Relaxed structures: P-3m1 TiTe2(0001) on C2/c LaNbO4(110)

5 cells of TiTe2(0001) on 2 of LaNbO4(110), with [1-100] along [1-10]; the film is strained by +4.8% and +1.9% in the plane and −4.1% along its normal. The learned potential PET-MAD placed the film on the substrate, for up to three pairs of terminations. DFT then relaxed up to 6 Å on each side of the interface, with the rest of the substrate held and the rest of the film rigid, and the same atoms of each slab alone.

The interface (16 La, 16 Nb, 64 O, 20 Te and 10 Ti atoms), relaxed in r2SCAN+rVV10:
126
Lattice="-2.3922 6.3679 0 -7.9931 -6.3679 0 0 0 44.8" pbc="T T F"
O -6.282 0.055 6.826
O -1.09 0.055 6.826
La -7.844 -1.843 7.15
La -2.652 -1.843 7.15
O -7.003 -4.028 7.462
O -4.203 2.34 7.462
O -4.345 -3.375 7.753
O -1.544 2.993 7.753
Nb -8.115 -5.416 8.089
Nb -5.315 0.952 8.089
O -9.17 -0.371 8.405
O -3.977 -0.371 8.405
O -6.664 -1.847 9.059
O -3.864 4.521 9.059
Nb -5.448 -3.285 9.273
Nb -2.648 3.083 9.273
O -6.377 1.132 9.677
O -1.185 1.132 9.677
O -6.517 -4.54 10.225
O -3.716 1.827 10.225
O -4.268 -2.556 10.502
O -1.468 3.812 10.502
La -8.078 -0.455 10.624
La -2.885 -0.455 10.624
La -8.27 -4.162 11.902
La -5.47 2.206 11.902
O -6.851 -2.099 11.979
O -4.051 4.269 11.979
O -9.732 -0.103 12.409
O -4.54 -0.103 12.409
O -7.136 0.564 12.731
O -1.943 0.564 12.731
Nb -5.674 -1.409 13.232
Nb -2.874 4.959 13.232
O -4.497 -2.82 13.471
O -1.697 3.548 13.471
O -7.055 -4.227 14.027
O -4.255 2.141 14.027
Nb -8.27 0.73 14.266
Nb -3.078 0.73 14.266
O -6.809 -1.243 14.767
O -1.616 -1.243 14.767
O -9.405 -0.576 15.089
O -4.212 -0.576 15.089
O -7.094 1.42 15.519
O -1.901 1.42 15.519
La -8.475 -2.885 15.596
La -5.674 3.483 15.596
La -5.878 -0.205 16.891
La -0.686 -0.205 16.891
O -7.259 -4.51 16.968
O -4.459 1.858 16.968
O -4.948 -2.515 17.398
O -2.147 3.853 17.398
O -7.544 -1.848 17.721
O -2.352 -1.847 17.721
Nb -6.082 -3.82 18.222
Nb -3.282 2.548 18.222
O -7.298 1.137 18.46
O -2.105 1.137 18.46
O -9.856 -0.271 19.017
O -4.663 -0.271 19.017
Nb -8.679 -1.682 19.255
Nb -3.486 -1.682 19.255
O -7.217 -3.654 19.757
O -4.417 2.714 19.757
O -4.621 -2.987 20.079
O -1.82 3.381 20.079
O -7.502 -0.992 20.509
O -2.309 -0.992 20.509
La -6.088 1.073 20.598
La -0.893 1.074 20.602
La -6.276 -2.623 21.876
La -3.48 3.739 21.866
O -10.088 -0.536 22.013
O -4.898 -0.544 21.986
O -7.803 1.446 22.324
O -2.621 1.451 22.296
O -7.969 -4.209 22.79
O -5.166 2.137 22.788
Nb -8.91 0.206 23.248
Nb -3.733 0.212 23.225
O -7.753 -1.28 23.446
O -2.569 -1.274 23.42
O -5.185 -2.75 24.111
O -2.37 3.64 24.09
Nb -6.262 2.248 24.372
Nb -1.062 2.271 24.37
O -7.693 -6.008 24.73
O -4.902 0.321 24.71
O -7.435 0.894 25.026
O -2.251 0.915 24.982
La -3.722 5.106 25.319
La -6.539 -1.295 25.378
O -5.287 3.118 25.642
O -8.116 -3.237 25.685
Te -5.795 -3.536 28.307
Te -8.861 -0.963 28.315
Te -5.14 0.352 28.347
Te -1.488 1.598 28.332
Te -4.553 4.128 28.474
Ti -7.276 -5.202 29.973
Ti -6.587 -1.404 29.964
Ti -2.921 -0.075 30.043
Ti -6.019 2.407 30.03
Ti -2.265 3.683 30.005
Te -8.038 -3.088 31.631
Te -4.406 -1.818 31.643
Te -0.685 -0.544 31.645
Te -7.442 0.696 31.626
Te -3.75 2.013 31.66
Te -5.845 -3.54 34.848
Te -8.879 -0.993 34.848
Te -5.203 0.28 34.848
Te -1.528 1.554 34.848
Te -4.561 4.101 34.848
Ti -7.292 -5.234 36.495
Ti -6.65 -1.413 36.495
Ti -2.974 -0.139 36.495
Ti -6.008 2.408 36.495
Ti -2.333 3.681 36.495
Te -8.102 -3.133 38.144
Te -4.426 -1.859 38.144
Te -0.75 -0.586 38.144
Te -7.46 0.688 38.144
Te -3.784 1.962 38.144

The strained slab of P-3m1 TiTe2(0001) alone (20 Te and 10 Ti atoms), relaxed in r2SCAN+rVV10:
30
Lattice="-2.3922 6.3679 0 -7.9931 -6.3679 0 0 0 23.04" pbc="T T F"
Te -5.8 -3.5 6.585
Te -8.834 -0.953 6.585
Te -5.159 0.32 6.584
Te -1.483 1.594 6.585
Te -4.517 4.141 6.585
Ti -7.249 -5.209 8.237
Ti -6.607 -1.388 8.237
Ti -2.932 -0.115 8.236
Ti -5.965 2.433 8.236
Ti -2.29 3.707 8.236
Te -8.054 -3.093 9.871
Te -4.379 -1.82 9.871
Te -0.703 -0.545 9.871
Te -7.413 0.728 9.871
Te -3.737 2.001 9.871
Te -5.839 -3.536 13.033
Te -8.873 -0.989 13.033
Te -5.197 0.285 13.033
Te -1.521 1.558 13.033
Te -4.555 4.105 13.033
Ti -7.286 -5.229 14.68
Ti -6.644 -1.409 14.68
Ti -2.968 -0.135 14.68
Ti -6.002 2.412 14.68
Ti -2.327 3.686 14.68
Te -8.096 -3.128 16.328
Te -4.42 -1.855 16.328
Te -0.744 -0.581 16.328
Te -7.454 0.692 16.328
Te -3.778 1.966 16.328
